Computed properties of Hf2OsSi2 (C2/m)

Hf2OsSi2 was derived from Hf2FeSi2 (C2/m; itself a constructed crystal) by replacing Fe by Os.

Method
The geometry is from PBEsol (VASP, 500 eV cutoff) under symmetry constraints. Values from the machine-learned potential PET-OMat-S follow a separate relaxation.

Computing times, on virtual CPUs of a shared Intel Xeon server
Method | k-points | One run
PBEsol (VASP) | 9×9×4 | 3.8 min on 2 CPUs
r2SCAN (VASP) | 9×9×4 | 6.4 min on 2 CPUs
PET-OMat-S | n/a | under 1 s on 1 CPU
One run is the wall time to compute the 10-atom cell from scratch, at fixed geometry with those k-points, plus any analysis of its bands, orbitals and charges, which differs between methods.

The density of states is a broadened average over interpolated bands, and can be 20% or more from the value at the Fermi level itself.

Structure
The crystal is monoclinic (C2/m). Its primitive cell in extended XYZ format, in Å:
10
Lattice="4.9327 -2.0072 0.0282 4.9327 2.0072 0.0282 -4.4772 0 8.2206" pbc="T T T"
Si -0.584 0 7.635
Si 5.972 0 0.642
Si 1.952 0 5.127
Si 3.436 0 3.15
Os 2.144 0 1.065
Os 3.244 0 7.212
Hf -0.734 0 1.5
Hf 6.122 0 6.777
Hf -0.876 0 4.938
Hf 6.264 0 3.34

Properties
Formation energy (eV/atom): PBEsol gives −0.844, PET-OMat-S gives −0.806
Volume per atom (Å³): PBEsol gives 16.33, PET-OMat-S gives 16.73
Bulk modulus (GPa): PET-OMat-S gives 180
Density of states at E_F (states/eV per atom): PBEsol gives 0.38

It has no band gap in PBEsol, and the states at the Fermi level are mainly Hf d and Os d.

Stability
At 0 K, PET-OMat-S finds no imaginary vibration in a supercell of 40 atoms.